Relaxed structures from a DFT study of cyclo[CH(SiH3)CHCHCHCH] adsorbed on Si-terminated TiSi(210) (axes b < c < a)

They can include metastable forms and reference structures, such as a clean host or a free molecule. Learned potentials proposed many of the starting structures, and made any amorphous part.

A slab (C5H8Si33Ti32), relaxed in rev-vdW-DF2 with the first 36 atoms held:
78
Lattice="10.9641 0 0 -4.5495 8.8918 0 0 0 25" pbc="T T F"
Si -0.157 1.901 6
Si 4.657 3.206 6
Si -2.432 6.347 6
Si 2.382 7.652 6
Ti 2.087 3.151 6.142
Ti 6.984 4.295 6.142
Ti -0.188 7.597 6.142
Ti 4.709 8.741 6.142
Ti 1.447 0.019 6.636
Ti 6.344 1.162 6.636
Ti -0.828 4.465 6.636
Ti 4.069 5.608 6.636
Si 3.774 1.107 6.778
Si 8.588 2.413 6.778
Si 1.499 5.553 6.778
Si 6.313 6.859 6.778
Si 8.401 0.67 8.426
Si 2.251 1.975 8.426
Si 6.126 5.116 8.426
Si -0.024 6.421 8.426
Ti -0.319 1.92 8.568
Ti 4.578 3.064 8.568
Ti -2.594 6.366 8.568
Ti 2.303 7.51 8.568
Ti 7.73 3.234 9.062
Ti 1.663 4.377 9.062
Ti 5.455 7.68 9.062
Ti -0.612 8.823 9.062
Si 6.182 1.181 9.204
Si -0.907 4.322 9.204
Si 3.907 5.627 9.204
Si -3.182 8.768 9.204
Si -0.155 0.744 10.852
Si 3.72 3.885 10.852
Si -2.43 5.19 10.852
Si 1.445 8.331 10.852
Ti 8.223 0.685 11.047
Ti 2.169 1.825 11.033
Ti 5.96 5.138 11.033
Ti -0.1 6.274 11.046
Ti 5.331 2.018 11.454
Ti -0.744 3.139 11.517
Ti 3.05 6.447 11.502
Ti -3.014 7.596 11.509
Si 7.633 3.133 11.65
Si 1.52 4.348 11.626
Si 5.351 7.578 11.617
Si -0.753 8.816 11.675
Ti 3.599 3.934 13.324
Ti -0.202 0.618 13.353
Ti -2.468 5.086 13.358
Ti 1.333 8.372 13.414
Si 1.316 2.715 13.509
Si 6.204 3.947 13.527
Si -0.965 7.169 13.508
Si 3.936 8.35 13.52
Ti 0.674 5.263 13.778
Ti 5.6 6.355 13.763
Ti 7.835 1.88 13.861
Ti 2.956 0.823 13.958
Si 5.2 1.885 14
Si -0.926 3.178 14.199
Si 3.004 6.252 14.155
Si -3.204 7.603 14.183
H 1.171 8.049 15.199
H 7.652 1.688 15.746
Si 6.645 0.392 15.773
H 1.909 1.187 16.331
H 4.031 2.755 16.374
C 2.938 0.841 16.475
C 4.062 1.671 16.457
H 2.974 8.438 16.655
C 5.224 0.932 17.036
C -1.232 8.47 17.09
H -1.899 7.617 17.208
C 0.074 8.528 17.469
H 5.751 1.51 17.814
H 0.647 7.718 17.918

A slab (C5H8Si33Ti32), relaxed in rev-vdW-DF2 with the first 36 atoms held:
78
Lattice="10.9641 0 0 -4.5495 8.8918 0 0 0 25" pbc="T T F"
Si -0.157 1.901 6
Si 4.657 3.206 6
Si -2.432 6.347 6
Si 2.382 7.652 6
Ti 2.087 3.151 6.142
Ti 6.984 4.295 6.142
Ti -0.188 7.597 6.142
Ti 4.709 8.741 6.142
Ti 1.447 0.019 6.636
Ti 6.344 1.162 6.636
Ti -0.828 4.465 6.636
Ti 4.069 5.608 6.636
Si 3.774 1.107 6.778
Si 8.588 2.413 6.778
Si 1.499 5.553 6.778
Si 6.313 6.859 6.778
Si 8.401 0.67 8.426
Si 2.251 1.975 8.426
Si 6.126 5.116 8.426
Si -0.024 6.421 8.426
Ti -0.319 1.92 8.568
Ti 4.578 3.064 8.568
Ti -2.594 6.366 8.568
Ti 2.303 7.51 8.568
Ti 7.73 3.234 9.062
Ti 1.663 4.377 9.062
Ti 5.455 7.68 9.062
Ti -0.612 8.823 9.062
Si 6.182 1.181 9.204
Si -0.907 4.322 9.204
Si 3.907 5.627 9.204
Si -3.182 8.768 9.204
Si -0.155 0.744 10.852
Si 3.72 3.885 10.852
Si -2.43 5.19 10.852
Si 1.445 8.331 10.852
Ti 8.235 0.688 11.03
Ti 2.177 1.819 11.025
Ti 5.955 5.154 11.032
Ti -0.106 6.265 11.036
Ti 5.318 1.998 11.5
Ti -0.744 3.131 11.494
Ti 3.045 6.451 11.503
Ti -3.025 7.592 11.495
Si 7.622 3.133 11.643
Si 1.518 4.346 11.611
Si -0.76 8.787 11.615
Si 5.347 7.578 11.676
Ti -0.215 0.655 13.349
Ti 3.579 3.942 13.344
Ti 1.301 8.387 13.35
Si 6.131 3.95 13.447
Si 1.358 2.716 13.497
Ti -2.498 5.036 13.453
Si -0.969 7.175 13.511
Si 3.888 8.401 13.528
Ti 2.95 0.812 13.765
Ti 0.655 5.26 13.754
Ti 7.862 1.974 13.859
Ti 5.572 6.364 13.942
Si -0.855 3.134 14.115
Si 2.905 6.317 14.146
Si -3.209 7.678 14.132
Si 5.214 1.868 14.169
H -2.503 5.365 15.268
H 7.645 2.296 15.714
Si 8.133 3.854 15.806
H 4.659 4.442 16.127
H 4.697 7.103 16.277
C 5.507 5.054 16.425
C 5.525 6.434 16.534
H -1.724 3.671 16.8
C 6.732 4.512 17.049
C 6.709 6.826 17.273
H -3.972 7.856 17.488
C 7.39 5.704 17.641
H 6.573 3.638 17.702
H -2.63 5.672 18.183

A slab (C5H8Si33Ti32), relaxed in rev-vdW-DF2 with the first 36 atoms held:
78
Lattice="10.9641 0 0 -4.5495 8.8918 0 0 0 25" pbc="T T F"
Si -0.157 1.901 6
Si 4.657 3.206 6
Si -2.432 6.347 6
Si 2.382 7.652 6
Ti 2.087 3.151 6.142
Ti 6.984 4.295 6.142
Ti -0.188 7.597 6.142
Ti 4.709 8.741 6.142
Ti 1.447 0.019 6.636
Ti 6.344 1.162 6.636
Ti -0.828 4.465 6.636
Ti 4.069 5.608 6.636
Si 3.774 1.107 6.778
Si 8.588 2.413 6.778
Si 1.499 5.553 6.778
Si 6.313 6.859 6.778
Si 8.401 0.67 8.426
Si 2.251 1.975 8.426
Si 6.126 5.116 8.426
Si -0.024 6.421 8.426
Ti -0.319 1.92 8.568
Ti 4.578 3.064 8.568
Ti -2.594 6.366 8.568
Ti 2.303 7.51 8.568
Ti 7.73 3.234 9.062
Ti 1.663 4.377 9.062
Ti 5.455 7.68 9.062
Ti -0.612 8.823 9.062
Si 6.182 1.181 9.204
Si -0.907 4.322 9.204
Si 3.907 5.627 9.204
Si -3.182 8.768 9.204
Si -0.155 0.744 10.852
Si 3.72 3.885 10.852
Si -2.43 5.19 10.852
Si 1.445 8.331 10.852
Ti 8.231 0.7 11.025
Ti 2.182 1.813 11.032
Ti 5.95 5.14 11.035
Ti -0.106 6.277 11.03
Ti 5.322 1.994 11.499
Ti -0.748 3.143 11.5
Ti 3.038 6.454 11.495
Ti -3.017 7.585 11.5
Si 7.615 3.135 11.616
Si 1.519 4.349 11.643
Si 5.346 7.582 11.612
Si -0.758 8.795 11.676
Ti -0.197 0.603 13.342
Ti -2.473 5.045 13.349
Si 1.31 2.662 13.449
Ti 1.336 8.34 13.35
Ti 3.554 3.925 13.455
Si 6.184 3.909 13.511
Si -0.944 7.131 13.528
Si 3.929 8.403 13.5
Ti 7.867 1.917 13.763
Ti 5.58 6.346 13.751
Ti 2.941 0.794 13.947
Ti 0.72 5.221 13.859
Si 5.281 1.803 14.136
Si 2.97 6.37 14.117
Si -3.213 7.56 14.144
Si -0.919 3.143 14.168
H 3.821 3.737 15.27
H 0.85 4.855 15.713
Si 2.401 4.348 15.808
H 0.843 1.192 16.129
H -1.53 8.55 16.279
C 1.836 1.517 16.427
C 2.965 0.722 16.535
H 2.897 5.355 16.802
C 2.117 2.828 17.052
C 3.978 1.451 17.274
H 4.977 1.074 17.488
C 3.469 2.661 17.642
H 1.317 3.211 17.705
H 3.999 3.442 18.185

A slab (C5H8Si33Ti32), relaxed in rev-vdW-DF2 with the first 36 atoms held:
78
Lattice="10.9641 0 0 -4.5495 8.8918 0 0 0 25" pbc="T T F"
Si -0.157 1.901 6
Si 4.657 3.206 6
Si -2.432 6.347 6
Si 2.382 7.652 6
Ti 2.087 3.151 6.142
Ti 6.984 4.295 6.142
Ti -0.188 7.597 6.142
Ti 4.709 8.741 6.142
Ti 1.447 0.019 6.636
Ti 6.344 1.162 6.636
Ti -0.828 4.465 6.636
Ti 4.069 5.608 6.636
Si 3.774 1.107 6.778
Si 8.588 2.413 6.778
Si 1.499 5.553 6.778
Si 6.313 6.859 6.778
Si 8.401 0.67 8.426
Si 2.251 1.975 8.426
Si 6.126 5.116 8.426
Si -0.024 6.421 8.426
Ti -0.319 1.92 8.568
Ti 4.578 3.064 8.568
Ti -2.594 6.366 8.568
Ti 2.303 7.51 8.568
Ti 7.73 3.234 9.062
Ti 1.663 4.377 9.062
Ti 5.455 7.68 9.062
Ti -0.612 8.823 9.062
Si 6.182 1.181 9.204
Si -0.907 4.322 9.204
Si 3.907 5.627 9.204
Si -3.182 8.768 9.204
Si -0.155 0.744 10.852
Si 3.72 3.885 10.852
Si -2.43 5.19 10.852
Si 1.445 8.331 10.852
Ti 8.22 0.686 11.047
Ti 2.168 1.825 11.031
Ti 5.958 5.14 11.033
Ti -0.1 6.274 11.045
Ti 5.335 2.014 11.449
Ti -0.746 3.141 11.514
Ti 3.048 6.444 11.5
Ti -3.018 7.596 11.514
Si 7.633 3.134 11.645
Si 1.518 4.347 11.624
Si 5.347 7.58 11.62
Si -0.754 8.816 11.664
Ti 3.591 3.924 13.343
Ti -0.21 0.621 13.355
Ti -2.474 5.085 13.358
Ti 1.325 8.374 13.421
Si 1.302 2.719 13.503
Si 6.199 3.944 13.514
Si -0.977 7.173 13.498
Si 3.926 8.35 13.522
Ti 0.664 5.266 13.77
Ti 5.592 6.352 13.766
Ti 2.927 0.823 13.907
Ti 7.83 1.882 13.853
Si 5.174 1.897 13.989
Si -0.933 3.178 14.2
Si 2.994 6.255 14.157
Si -3.214 7.606 14.196
H 1.166 8.076 15.226
H 7.586 1.75 15.741
Si 6.558 0.475 15.789
H 1.781 1.44 16.378
C 2.858 1.549 16.528
H -1.01 8.347 16.538
C 3.768 0.519 16.598
H 2.895 8.544 16.689
C 3.539 2.798 16.836
H 3.07 3.781 16.821
C 5.104 1.07 16.985
C 4.846 2.531 17.116
H 5.612 3.262 17.374
H 5.441 0.625 17.943

A slab (C5H8Si33Ti32), relaxed in rev-vdW-DF2 with the first 36 atoms held:
78
Lattice="10.9641 0 0 -4.5495 8.8918 0 0 0 25" pbc="T T F"
Si -0.157 1.901 6
Si 4.657 3.206 6
Si -2.432 6.347 6
Si 2.382 7.652 6
Ti 2.087 3.151 6.142
Ti 6.984 4.295 6.142
Ti -0.188 7.597 6.142
Ti 4.709 8.741 6.142
Ti 1.447 0.019 6.636
Ti 6.344 1.162 6.636
Ti -0.828 4.465 6.636
Ti 4.069 5.608 6.636
Si 3.774 1.107 6.778
Si 8.588 2.413 6.778
Si 1.499 5.553 6.778
Si 6.313 6.859 6.778
Si 8.401 0.67 8.426
Si 2.251 1.975 8.426
Si 6.126 5.116 8.426
Si -0.024 6.421 8.426
Ti -0.319 1.92 8.568
Ti 4.578 3.064 8.568
Ti -2.594 6.366 8.568
Ti 2.303 7.51 8.568
Ti 7.73 3.234 9.062
Ti 1.663 4.377 9.062
Ti 5.455 7.68 9.062
Ti -0.612 8.823 9.062
Si 6.182 1.181 9.204
Si -0.907 4.322 9.204
Si 3.907 5.627 9.204
Si -3.182 8.768 9.204
Si -0.155 0.744 10.852
Si 3.72 3.885 10.852
Si -2.43 5.19 10.852
Si 1.445 8.331 10.852
Ti 8.218 0.693 11.029
Ti 2.174 1.829 11.025
Ti 5.96 5.15 11.023
Ti -0.097 6.264 11.032
Ti 5.341 2.01 11.508
Ti -0.735 3.136 11.501
Ti 3.042 6.445 11.497
Ti -3.029 7.591 11.514
Si 1.522 4.336 11.62
Si 5.334 7.591 11.625
Si -0.76 8.802 11.641
Si 7.647 3.122 11.671
Ti 3.585 3.918 13.341
Ti -0.202 0.616 13.357
Si 6.166 4.005 13.405
Ti -2.487 5.079 13.357
Ti 1.249 8.342 13.399
Si 1.322 2.7 13.527
Si -0.996 7.12 13.477
Si 3.882 8.394 13.501
Ti 0.66 5.241 13.76
Ti 5.572 6.388 13.777
Ti 2.993 0.795 13.855
Ti 7.793 1.949 14.033
Si 2.977 6.268 14.133
Si 5.221 1.952 14.16
Si -0.915 3.176 14.163
Si -3.211 7.61 14.2
H 1.467 7.973 15.154
H 3.194 0.543 15.73
Si 0.105 8.694 15.746
C 6.208 2.227 16.119
C 7.662 2.312 16.255
H 5.649 3.151 16.3
H 8.162 3.255 16.471
H -0.315 7.527 16.598
C 5.743 0.958 16.849
C 8.104 1.046 16.826
H 9.15 0.777 16.978
C 7.035 0.276 17.174
H 2.544 8.167 17.604
H 5.166 1.228 17.756
